Relaxed crystal structures

CsHg(NO3)Cl2 (P63/mmc), relaxed in r2SCAN+rVV10:
{"group": "P6_3/mmc", "cell": {"a": 5.874, "c": 11.085}, "sites": [["Cs", "2a", 0, 0, 0], ["Hg", "2c", "1/3", "2/3", 0.25], ["N", "2d", "1/3", "2/3", 0.75], ["Cl", "4f", "1/3", "2/3", 0.0423], ["O", "6h", 0.7902, 0.5804, 0.25]]}

KHg(NO3)Cl2 (P63/mmc), relaxed in r2SCAN+rVV10:
{"group": "P6_3/mmc", "cell": {"a": 5.585, "c": 11.241}, "sites": [["K", "2a", 0, 0, 0], ["Hg", "2c", "1/3", "2/3", 0.25], ["N", "2d", "1/3", "2/3", 0.75], ["Cl", "4f", "1/3", "2/3", 0.0432], ["O", "6h", 0.7965, 0.593, 0.25]]}

KHg(NO3)Br2 (P63/mmc), relaxed in r2SCAN+rVV10:
{"group": "P6_3/mmc", "cell": {"a": 5.497, "c": 13.94}, "sites": [["K", "2a", 0, 0, 0], ["Hg", "2c", "1/3", "2/3", 0.25], ["N", "2d", "1/3", "2/3", 0.75], ["Br", "4f", "1/3", "2/3", 0.0716], ["O", "6h", 0.7987, 0.5974, 0.25]]}

RbCd(NO3)Cl2 (P63/mmc), relaxed in r2SCAN+rVV10:
{"group": "P6_3/mmc", "cell": {"a": 5.144, "c": 15.007}, "sites": [["Rb", "2a", 0, 0, 0], ["Cd", "2c", "1/3", "2/3", 0.25], ["N", "2d", "1/3", "2/3", 0.75], ["Cl", "4f", "1/3", "2/3", 0.0881], ["O", "6h", 0.8074, 0.6148, 0.25]]}

RbHg(NO3)Br2 (P63/mmc), relaxed in r2SCAN+rVV10:
{"group": "P6_3/mmc", "cell": {"a": 5.89, "c": 11.807}, "sites": [["Rb", "2a", 0, 0, 0], ["Hg", "2c", "1/3", "2/3", 0.25], ["N", "2d", "1/3", "2/3", 0.75], ["Br", "4f", "1/3", "2/3", 0.0441], ["O", "6h", 0.79, 0.58, 0.25]]}

CsCd(NO3)Br2 (P63/mmc), relaxed in r2SCAN+rVV10:
{"group": "P6_3/mmc", "cell": {"a": 5.164, "c": 17.852}, "sites": [["Cs", "2a", 0, 0, 0], ["Cd", "2c", "1/3", "2/3", 0.25], ["N", "2d", "1/3", "2/3", 0.75], ["Br", "4f", "1/3", "2/3", 0.1057], ["O", "6h", 0.8069, 0.6138, 0.25]]}

CsHg(NO3)Br2 (P63/mmc), relaxed in r2SCAN+rVV10:
{"group": "P6_3/mmc", "cell": {"a": 6.097, "c": 11.528}, "sites": [["Cs", "2a", 0, 0, 0], ["Hg", "2c", "1/3", "2/3", 0.25], ["N", "2d", "1/3", "2/3", 0.75], ["Br", "4f", "1/3", "2/3", 0.0401], ["O", "6h", 0.7858, 0.5716, 0.25]]}

CsCd(NO3)Cl2 (P63/mmc), relaxed in r2SCAN+rVV10:
{"group": "P6_3/mmc", "cell": {"a": 5.18, "c": 16.106}, "sites": [["Cs", "2a", 0, 0, 0], ["Cd", "2c", "1/3", "2/3", 0.25], ["N", "2d", "1/3", "2/3", 0.75], ["Cl", "4f", "1/3", "2/3", 0.0992], ["O", "6h", 0.8065, 0.613, 0.25]]}

RbHg(NO3)Cl2 (P63/mmc), relaxed in r2SCAN+rVV10:
{"group": "P6_3/mmc", "cell": {"a": 5.696, "c": 11.151}, "sites": [["Rb", "2a", 0, 0, 0], ["Hg", "2c", "1/3", "2/3", 0.25], ["N", "2d", "1/3", "2/3", 0.75], ["Cl", "4f", "1/3", "2/3", 0.0424], ["O", "6h", 0.794, 0.588, 0.25]]}
